Relaxed structures from a DFT study of the reaction IrCl* → Ir* + Cl* on Ir(111) precovered with 9.7 O per nm²

They can include metastable forms and reference structures, such as a clean host or a free molecule. Learned potentials proposed many of the starting structures, and made any amorphous part.

A slab (Ir96O10), relaxed in rev-vdW-DF2 with the first 64 atoms held:
106
Lattice="10.9144 0 0 -5.4572 9.4522 0 0 0 30" pbc="T T F"
Ir 1.364 0.788 6
Ir 4.093 0.788 6
Ir 6.822 0.788 6
Ir 9.55 0.788 6
Ir 0 3.151 6
Ir 2.729 3.151 6
Ir 5.457 3.151 6
Ir 8.186 3.151 6
Ir -1.364 5.514 6
Ir 1.364 5.514 6
Ir 4.093 5.514 6
Ir 6.822 5.514 6
Ir -2.729 7.877 6
Ir 0 7.877 6
Ir 2.729 7.877 6
Ir 5.457 7.877 6
Ir 0 0 8.228
Ir 2.729 0 8.228
Ir 5.457 0 8.228
Ir 8.186 0 8.228
Ir -1.364 2.363 8.228
Ir 1.364 2.363 8.228
Ir 4.093 2.363 8.228
Ir 6.822 2.363 8.228
Ir -2.729 4.726 8.228
Ir 0 4.726 8.228
Ir 2.729 4.726 8.228
Ir 5.457 4.726 8.228
Ir -4.093 7.089 8.228
Ir -1.364 7.089 8.228
Ir 1.364 7.089 8.228
Ir 4.093 7.089 8.228
Ir 0 1.575 10.456
Ir 2.729 1.575 10.456
Ir 5.457 1.575 10.456
Ir 8.186 1.575 10.456
Ir -1.364 3.938 10.456
Ir 1.364 3.938 10.456
Ir 4.093 3.938 10.456
Ir 6.822 3.938 10.456
Ir -2.729 6.301 10.456
Ir 0 6.301 10.456
Ir 2.729 6.301 10.456
Ir 5.457 6.301 10.456
Ir -4.093 8.665 10.456
Ir -1.364 8.665 10.456
Ir 1.364 8.665 10.456
Ir 4.093 8.665 10.456
Ir 1.364 0.788 12.684
Ir 4.093 0.788 12.684
Ir 6.822 0.788 12.684
Ir 9.55 0.788 12.684
Ir 0 3.151 12.684
Ir 2.729 3.151 12.684
Ir 5.457 3.151 12.684
Ir 8.186 3.151 12.684
Ir -1.364 5.514 12.684
Ir 1.364 5.514 12.684
Ir 4.093 5.514 12.684
Ir 6.822 5.514 12.684
Ir -2.729 7.877 12.684
Ir 0 7.877 12.684
Ir 2.729 7.877 12.684
Ir 5.457 7.877 12.684
Ir -2.728 4.726 14.821
Ir 5.458 0 14.858
Ir -1.359 2.358 14.927
Ir 1.367 2.361 14.933
Ir 4.105 2.365 14.935
Ir 6.827 2.356 14.93
Ir 0.007 4.724 14.927
Ir 2.731 4.727 14.857
Ir 5.459 4.726 14.928
Ir -4.092 7.088 14.928
Ir -1.356 7.088 14.93
Ir 1.383 7.099 14.915
Ir 4.081 7.096 14.918
Ir -2.724 9.441 14.935
Ir 2.729 9.432 14.915
Ir 5.457 9.45 14.858
Ir 8.201 1.624 17.148
Ir -1.392 3.955 17.108
Ir 6.869 3.958 17.102
Ir -2.721 6.25 17.103
Ir -0.033 6.266 17.148
Ir 5.503 6.276 17.15
Ir -0.028 1.622 17.175
Ir 2.731 1.574 17.171
Ir 5.519 1.627 17.173
Ir 1.31 3.942 17.175
Ir 4.164 3.946 17.18
Ir 2.737 6.339 17.209
Ir -4.062 8.599 17.181
Ir -1.377 8.585 17.174
Ir 1.407 8.64 17.216
Ir 4.065 8.639 17.21
O 1.35 0.766 18.409
O 4.131 0.766 18.39
O 2.74 3.175 18.409
O 6.86 0.839 18.459
O 9.538 0.838 18.456
O -2.726 4.724 18.5
O 1.316 5.5 18.457
O 4.16 5.503 18.46
O -0.024 7.819 18.46
O 5.5 7.825 18.46
